Sr3CaPd4Cu2Ge6 (Cm)

Sr3CaPd4Cu2Ge6 was derived from Ca2Pd2CuGe3 (Amm2; itself a constructed crystal) by replacing 75% of the Ca by Sr in an ordered pattern.

Method
The geometry is from r2SCAN (our DFT code, 500 eV cutoff) under symmetry constraints. Values from the hybrid HSE06 (our DFT code) and PBEsol (our DFT code) follow a separate relaxation.

Computing times, on virtual CPUs of a shared AMD EPYC server
Method | k-points | One run
r2SCAN (our DFT code) | 6×6×4 | 3.1 min on 2 CPUs
r2SCAN (VASP) | 6×6×4 | not given
PBEsol (our DFT code) | 6×6×4 | 3.5 min on 1 CPU
r2SCAN+D3(BJ) (our DFT code) | 6×6×4 | 2.2 min on 2 CPUs
HSE06 (our DFT code) | 6×6×4 | 1.7 min on 16 CPUs
One run is the wall time to compute the 16-atom cell from scratch, at fixed geometry with those k-points, plus any analysis of its bands, orbitals and charges, which differs between methods.

HSE06 tends to make a metal's bands too wide and its moments too large, so a GGA is often nearer to measurement. The density of states is a broadened average over interpolated bands, and can be 20% or more from the value at the Fermi level itself. The k-mesh alone can make changes of about 3% in the density of states, so its trend here is hardly resolved.

Structure
The crystal is monoclinic (Cm). Its primitive cell in POSCAR format:
Sr3CaPd4Cu2Ge6
1.0
4.3304 4.455 0.0012
-4.3304 4.455 0.0012
0 -2.2251 8.5254
Sr Ca Cu Ge Pd
3 1 2 6 4
Direct
0.0007 0.0008 0.0025
0.5008 0.5007 0.0025
0.6468 0.1468 0.5885
0.1467 0.6467 0.5858
0.1831 0.1817 0.7296
0.6817 0.6831 0.7296
0.1108 0.1121 0.4492
0.6121 0.6108 0.4492
0.539 0.039 0.1558
0.0382 0.5382 0.1494
0.9686 0.4686 0.8522
0.4594 0.9594 0.8558
0.8278 0.8222 0.3031
0.3222 0.3278 0.3031
0.8274 0.3274 0.2982
0.3233 0.8233 0.3001

Stability
At 0 K, PBEsol finds no imaginary vibration at the zone centre.

Properties
Property | r2SCAN | HSE06 | PBEsol
Formation energy (eV/atom) | −0.636 | −0.654 | −0.624
Volume per atom (Å³) | 20.56 | 20.87 | 20.04
Density of states within 0.4 eV of E_F (states/eV per atom) | 0.49 | 0.38 | 0.54

It has no band gap in r2SCAN, and the states at the Fermi level are mainly Ge p and Pd d. It has none in HSE06 either.